Relaxed surfaces of CeHf7O16 (P1)

Miller indices refer to the conventional cell with roughly a = 7.2 Å, b = 7.3 Å, c = 7.4 Å, alpha = 60.3°, beta = 60.7°, gamma = 89.6°. A slab's termination, or an adsorbate's site, needn't be the most stable one. Unless it was free, the lattice is the bulk crystal's, which may come from another functional.

A (010) slab (4 Ce, 28 Hf and 64 O atoms), relaxed in r2SCAN with the first 40 atoms held:
96
Lattice="7.3232 0 0 -0.3277 12.5283 0 0 0 27.5864" pbc="T T F"
Ce 3.733 1.947 11.764
O 1.788 3.131 11.803
Hf 1.75 5.135 11.779
Ce -0.092 8.211 11.764
O 5.286 9.396 11.803
Hf 5.248 11.399 11.779
Hf 0.21 1.715 11.906
Hf 3.708 7.979 11.906
Hf 5.66 5.032 11.999
Hf 1.835 11.296 11.999
O 3.609 5.902 12.447
O -0.216 12.166 12.447
O 6.241 3.085 12.771
O 0.113 6.038 12.773
O 2.415 9.35 12.771
O 3.61 12.302 12.773
O 3.717 2.608 13.793
O -0.108 8.872 13.793
O 0.977 1.545 13.897
O 4.475 7.809 13.897
O 2.01 4.769 14.084
O 5.487 5.139 14.136
O 5.507 11.033 14.084
O 1.662 11.403 14.136
O 5.664 0.978 14.646
O 1.838 7.242 14.646
Hf 3.611 5.997 14.715
Hf -0.214 12.261 14.715
Hf 5.504 3.018 14.846
Hf 1.678 9.282 14.846
Hf 0.204 5.875 14.865
Hf 3.702 12.139 14.865
Hf 2.075 2.855 15.008
Hf 5.572 9.12 15.008
O 0.07 3.788 15.374
O 3.568 10.053 15.374
O 2.812 0.955 15.807
O 3.875 4.059 15.815
O 6.31 7.219 15.807
O 0.05 10.323 15.815
O 0.012 0.73 7.781
O 4.206 12.026 7.93
O 1.95 3.076 8.043
O 0.543 5.985 8.011
O 1.872 9.047 8.115
O 5.408 9.385 8.133
O 5.694 3.835 8.243
O 3.849 6.255 8.248
O 1.581 11.539 8.6
Hf 3.414 10.402 8.723
Hf 1.679 1.117 8.842
Hf 0.286 4.15 8.797
Hf 5.733 0.696 8.917
Hf 3.784 3.926 8.857
Hf 1.933 7.088 8.916
Hf 5.255 7.545 8.945
Hf 0.08 10.126 8.873
O 3.818 1.846 9.255
O -0.107 8.1 9.44
O 0.195 2.148 9.844
O 2.224 5.015 9.769
O 3.69 8.431 9.812
O 6.093 11.476 9.801
O 3.447 11.029 10.627
O 7.186 4.782 10.666
O 4.409 3.932 10.798
O 0.706 10.088 10.804
O 1.97 0.629 10.965
O 5.431 6.894 10.96
O 1.85 7.198 11.03
O 5.628 0.947 11.097
O 0.266 0.499 16.578
O 3.741 6.656 16.61
O 4.62 12.04 16.709
O 0.897 5.755 16.839
O 5.696 2.64 17.049
O 1.885 8.827 16.982
O 1.947 2.972 17.053
O 5.527 9.191 17.119
Hf 1.977 0.872 17.762
Ce 0.126 3.853 17.826
Hf 5.534 7.171 17.801
Hf 0.178 9.885 17.785
Hf 3.858 3.764 17.85
Hf 2.204 6.977 17.941
O 1.759 11.356 18.012
Hf 5.92 0.58 18.102
Ce 3.829 10.405 18.104
O 5.547 5.106 18.234
O 3.686 1.895 18.539
O 0.034 7.886 18.577
O 6.474 11.32 18.622
O 2.564 5.067 18.715
O 0.335 1.738 18.792
O 3.885 7.878 18.827
O 4.19 12.017 19.238

A (010) slab (2 Ce, 14 Hf and 32 O atoms), relaxed in r2SCAN with the first 20 atoms held:
48
Lattice="7.1745 0 0 -3.5702 6.394 0 0 0 26.5658" pbc="T T F"
O 5.68 1.396 10.995
O 3.592 4.434 11.109
O 3.569 0.035 11.803
Ce 3.654 2.31 11.764
Hf -1.732 5.418 11.779
Hf 2.004 5.742 11.906
Hf 0.022 2.489 11.999
O 0.262 0.274 12.447
O -1.722 3.549 12.773
O 1.438 3.944 12.771
O 3.085 1.974 13.793
O 5.349 0.1 13.897
O 0.012 2.286 14.136
O -1.539 5.824 14.084
O 3.56 4.468 14.646
Hf 0.178 0.23 14.715
Hf 1.856 3.334 14.846
Hf -1.625 3.708 14.865
Hf 3.67 0.419 15.008
O 0.263 4.608 15.374
O 2.979 6.079 7.785
O -1.821 4.103 8.013
O 3.486 0.069 8.185
O 1.872 3.508 8.198
O -0.098 2.069 8.673
Hf 0.022 4.343 8.74
Hf 5.355 0.892 8.892
Hf 1.903 1.446 8.9
Hf 3.624 4.546 8.878
O 3.776 2.298 9.415
O 1.66 5.504 9.901
O -2.226 6.075 9.862
O -0.501 4.017 10.677
O 1.637 2.052 10.868
O 1.719 1.419 15.884
O 4.986 1.967 15.86
O 3.111 6.392 16.635
O -1.904 4.309 16.911
O 3.619 0.305 17.11
O 2.092 3.7 17.104
Hf 5.373 1.376 17.804
Hf 2.02 1.595 17.878
Ce 0.087 4.645 17.874
Hf 3.61 4.985 17.937
O 0.002 2.329 18.275
O 3.788 2.415 18.641
O -2.085 6.203 18.734
O 1.946 5.921 18.827

A (011) slab (4 Ce, 28 Hf and 64 O atoms), relaxed in r2SCAN with the first 38 atoms held:
96
Lattice="7.3363 0 0 -0.4314 12.5785 0 0 0 27.5172" pbc="T T F"
O -0.033 2.184 11.782
Hf 5.33 3.011 11.771
O 3.42 8.474 11.782
Hf 1.446 9.3 11.771
Hf 1.785 3.102 11.883
Hf 5.238 9.392 11.883
Hf 7.05 0.039 11.955
Hf 3.47 0.11 12.027
Hf 3.166 6.328 11.955
Hf 6.922 6.4 12.027
O 1.506 5.125 12.475
O 4.959 11.414 12.475
O 3.503 2.203 12.705
O 6.955 8.493 12.705
O 4.968 6.13 12.908
O 1.084 12.419 12.908
O 5.745 3.429 13.759
O 1.861 9.718 13.759
O 6.423 0.637 13.942
O 2.539 6.926 13.942
O 1.313 3.176 14.073
O -0.194 6.267 14.128
O 4.765 9.465 14.073
O 3.259 12.556 14.128
Hf 1.521 5.214 14.73
Hf 4.974 11.504 14.73
O 3.477 4.454 14.758
Hf 5.337 5.269 14.841
O 6.929 10.743 14.758
Hf 1.453 11.558 14.841
Ce 3.34 2.221 14.923
Ce 6.793 8.51 14.923
Hf 7.05 2.236 15.072
Hf 3.166 8.525 15.072
O 1.449 0.949 15.5
O 4.902 7.238 15.5
O 7.026 4.352 15.797
O 3.143 10.641 15.797
O 6.194 9.125 8.044
O 7.218 2.064 8.062
O 1.989 5.333 8.107
O 4.252 12.239 8.129
O 5.047 5.38 8.175
O 3.407 8.302 8.154
O 3.268 2.257 8.286
O 1.256 11.818 8.361
O -0.107 6.658 8.671
Ce 7.091 4.441 8.776
Hf 5.287 7.433 8.784
Ce 3.202 10.533 8.84
Hf 1.618 1.258 8.866
Hf 5.555 1.218 8.956
Hf 1.866 7.221 8.985
Hf 3.468 4.254 9.071
Hf -0.335 10.55 9.167
O 1.269 9.265 9.464
O 5.312 3.151 9.552
O 7.064 0.08 9.779
O 1.496 3.481 9.841
O 3.479 6.392 9.919
O 5.002 10.212 9.997
O 2.239 1.164 10.742
O 5.779 7.647 10.699
O 5.074 1.046 11.027
O 6.518 4.732 11.024
O 2.577 10.979 11.028
O 1.293 7.259 11.074
O 3.615 4.21 11.195
O -0.17 10.569 11.259
O 5.143 1.913 16.016
O 1.297 8.212 16.028
O 2.046 5.738 16.599
O 5.48 12.053 16.576
O 5.985 9.211 16.79
O 2.643 2.756 17.012
O 1.02 11.459 17.004
O 4.926 5.167 17.11
O -0.046 2.218 17.163
O 3.412 8.613 17.236
Hf 1.472 0.866 17.599
Hf 2.813 10.603 17.832
Hf 5.446 0.987 17.92
Hf 6.726 4.206 17.863
Hf 2.993 4.557 17.913
Hf 1.576 7.491 17.931
Hf 5.113 7.47 17.869
O 7.039 6.55 17.954
O 3.389 0.333 18.052
Hf 6.365 10.48 18.277
O 1.315 9.414 18.65
O 5.345 2.946 18.676
O 3.261 6.538 18.744
O 7.231 0.128 18.752
O 1.194 4.299 18.765
O 4.525 11.039 18.77
O 5.789 8.744 19.185

A (100) slab (4 Ce, 28 Hf and 64 O atoms), relaxed in r2SCAN with the first 40 atoms held:
96
Lattice="7.3232 0 0 0.1467 12.6288 0 0 0 27.4909" pbc="T T F"
Ce 3.5 1.932 11.93
Hf 5.464 4.984 11.868
O 7.25 6.112 11.931
Ce 7.235 8.246 11.93
Hf 1.876 11.299 11.868
O 3.662 12.427 11.931
Hf 1.57 4.88 12.072
Hf 5.305 11.195 12.072
Hf 7.022 1.868 12.195
Hf 3.434 8.183 12.195
O 1.614 2.858 12.659
O 5.349 9.173 12.659
O 5.285 3.073 12.949
O 1.696 9.387 12.949
O 6.255 0.029 12.974
O 2.667 6.343 12.974
O 5.304 5.807 13.745
O 1.716 12.121 13.745
O 0.832 4.71 14.127
O 4.567 11.024 14.127
O 3.295 1.647 14.309
O 7.121 1.998 14.338
O 7.029 7.961 14.309
O 3.533 8.313 14.338
O 3.445 4.085 14.832
O 7.18 10.399 14.832
Hf 1.657 2.871 14.859
Hf 5.392 9.186 14.859
Hf 5.07 2.694 15.025
Hf 3.531 6.127 14.951
Hf 1.482 9.009 15.025
Hf 7.266 12.442 14.951
Hf 6.938 6.023 15.113
Hf 3.35 12.337 15.113
O 5.243 0.629 15.586
O 1.655 6.943 15.586
O 6.176 4.202 15.824
O 2.587 10.516 15.824
O 1.398 0.794 15.922
O 5.133 7.108 15.922
O 5.487 10.334 7.887
O 1.076 9.087 8.215
O 3.446 0.019 8.27
O 3.431 5.992 8.328
O 0.824 2.593 8.429
O 5.242 2.952 8.403
O 7.227 6.263 8.449
O 6.985 0.065 8.522
Hf 1.792 7.365 8.827
O 3.699 8.459 8.804
Hf 5.179 0.961 8.93
Hf 7.102 10.46 9.041
Hf 3.824 10.556 9.02
Hf 1.578 0.779 9.08
Hf 7.204 4.193 9.088
Hf 5.217 7.114 9.15
Hf 3.608 4.144 9.242
O 1.846 11.329 9.58
O 3.121 2.133 9.727
O 5.379 5.078 9.727
O 1.659 4.847 9.884
O 6.378 8.61 9.862
O 5.274 11.547 10.036
O 5.535 1.483 10.812
O 1.874 7.696 10.764
O 1.113 0.765 11.093
O 7.027 3.72 11.125
O 4.751 6.968 11.149
O 3.473 10.033 11.152
O 3.582 4.252 11.324
O 7.299 10.594 11.284
O 1.491 3.488 16.732
O 5.234 9.936 16.7
O 0.536 8.827 16.843
O 3.36 5.617 16.999
O 7.101 12.012 17.035
O 4.571 2.578 17.154
O 6.933 6.171 17.299
O 3.527 12.504 17.258
Hf 5.366 0.45 17.705
Hf 4.916 6.8 17.912
Hf 1.396 7.108 17.933
O 3.213 8.014 17.898
Hf 1.395 0.516 17.97
Ce 6.932 3.949 18.028
Hf 3.106 3.818 18.072
Ce 3.558 10.216 18.082
Hf 6.972 9.864 18.302
O 6.914 1.644 18.378
O 1.577 11.259 18.746
O 2.365 2.078 18.82
O 4.987 4.876 18.814
O 1.463 5.073 18.817
O 5.532 8.51 18.811
O 5.382 11.412 18.897
O 0.817 8.426 19.245

A (101) slab (2 Ce, 14 Hf and 32 O atoms), relaxed in r2SCAN with the first 21 atoms held:
48
Lattice="7.2627 0 0 3.5787 6.4083 0 0 0 26.6503" pbc="T T F"
O 5.491 1.951 11.002
O 1.891 1.222 11.14
O 7.158 4.152 11.222
Hf 7.374 2.122 11.816
Hf 8.994 5.286 11.884
O 10.736 6.354 11.901
Ce 3.628 2.336 11.969
Hf 5.48 5.602 11.993
O 3.775 0.007 12.551
O 8.918 3.368 12.857
O 4.94 3.922 12.943
O 6.644 1.903 13.707
O 1.729 0.015 13.984
O 9.201 5.669 14.129
O 3.518 2.17 14.311
Hf 3.741 0.103 14.731
Hf 5.424 3.209 14.884
Hf 9.208 3.582 14.934
Hf 7.258 0.304 15.036
O 7.147 4.358 14.974
O 3.831 4.518 15.424
O 6.574 5.98 7.921
O 8.997 3.985 8.151
O 5.472 3.317 8.294
O 10.711 6.314 8.346
Hf 3.585 4.187 8.827
Hf 1.766 0.718 9.006
Hf 7.225 4.411 9.008
Hf 5.591 1.318 9.051
O 3.501 1.972 9.116
O 7.464 2.156 9.518
O 5.246 5.336 9.993
O 8.43 5.997 10.016
O 2.991 4.048 10.756
O 5.359 1.268 15.839
O 1.171 1.915 15.924
O 3.039 0.06 16.677
O 9.113 4.245 17.014
O 7.162 0.091 17.118
O 5.53 3.517 17.06
Hf 3.816 4.467 17.586
Hf 1.711 1.231 17.779
Hf 5.567 1.459 17.857
Ce 7.249 4.753 18.058
O 3.474 2.414 18.207
O 7.317 2.256 18.611
O 5.202 5.653 18.713
O 8.492 6.305 18.875

A (001) slab (2 Ce, 14 Hf and 32 O atoms), relaxed in r2SCAN with the first 16 atoms held:
48
Lattice="7.1745 0 0 0.0399 7.2626 0 0 0 26.0398" pbc="T T F"
Hf 3.556 0.092 11.514
Hf 7.122 3.702 11.497
Ce 3.58 3.609 11.777
Hf 0.104 7.219 11.835
O 5.275 6.615 12.403
O 1.557 2.929 12.468
O 1.957 7.147 12.852
O 5.606 3.487 12.965
O 3.719 1.635 13.13
O 0.188 5.319 13.075
O 3.495 4.921 13.636
O 7.016 1.112 13.656
Hf 5.501 5.394 14.145
Hf 1.832 1.721 14.161
Hf 5.312 1.916 14.481
Hf 1.764 5.47 14.484
O 3.671 1.908 7.985
O 0.061 5.521 7.984
O 0.011 1.778 8.204
O 3.56 5.369 8.219
Hf 1.924 1.857 8.923
Hf 5.497 5.468 8.919
Hf 5.404 1.816 9.093
Hf 1.771 5.498 9.108
O 1.534 3.588 9.848
O 5.093 7.201 9.758
O 1.704 0.152 9.999
O 5.43 3.732 9.975
O 3.548 1.848 10.506
O 7.147 5.559 10.57
O 3.09 5.482 10.874
O 6.666 1.715 10.955
O 1.344 3.484 15.049
O 4.954 7.13 15.1
O 1.756 0.065 15.388
O 5.214 3.761 15.408
O 7.121 5.477 15.835
O 3.523 1.919 15.906
O 6.694 1.796 16.199
O 3.143 5.361 16.252
Hf 3.485 0.008 16.786
Hf 7.123 3.641 16.824
Hf 3.65 3.632 17.026
Ce 7.177 7.248 17.271
O 1.702 3.524 17.762
O 5.162 7.232 17.917
O 1.89 0.146 18.031
O 5.402 3.765 17.96
